Relaxed structures from a DFT study of gaseous SnMe3(vinyl); name: trimethyl(vinyl)tin

They can include metastable forms and fragments. An ion may have rearranged or come apart. Learned potentials proposed many of the starting structures.

The neutral form of SnMe3(vinyl) (5 C, 12 H and 1 Sn atoms, singlet), relaxed in ωB97X-D3(BJ):
18
pbc="F F F"
Sn -0.122 -0.162 -0.244
C -1.841 0.453 -1.35
H -2.737 -0.084 -1.005
H -1.705 0.247 -2.422
H -2.014 1.532 -1.222
C 1.585 0.968 -0.842
H 1.789 0.816 -1.912
H 2.475 0.659 -0.274
H 1.419 2.043 -0.672
C 0.219 -2.244 -0.569
H 1.122 -2.574 -0.033
H -0.634 -2.838 -0.208
H 0.355 -2.451 -1.641
C 0.364 1.006 2.534
C -0.434 0.198 1.827
H 0.209 1.196 3.605
H 1.219 1.522 2.078
H -1.269 -0.286 2.351

The cation of SnMe3(vinyl) (5 C, 12 H and 1 Sn atoms, charge +1, doublet), relaxed in ωB97X-D3(BJ):
18
pbc="F F F"
Sn 0.301 -0.388 -0.013
C -1.728 0.519 -1.198
H -2.48 -0.144 -0.757
H -1.37 0.3 -2.21
H -1.686 1.554 -0.843
C 1.705 0.917 -0.881
H 1.714 0.793 -1.973
H 2.704 0.666 -0.491
H 1.478 1.961 -0.628
C 0.114 -2.363 -0.708
H 0.959 -2.95 -0.314
H -0.823 -2.81 -0.35
H 0.149 -2.391 -1.805
C 0.015 1.266 2.451
C -0.382 0.115 1.886
H -0.297 1.544 3.465
H 0.671 1.981 1.939
H -1.043 -0.569 2.43
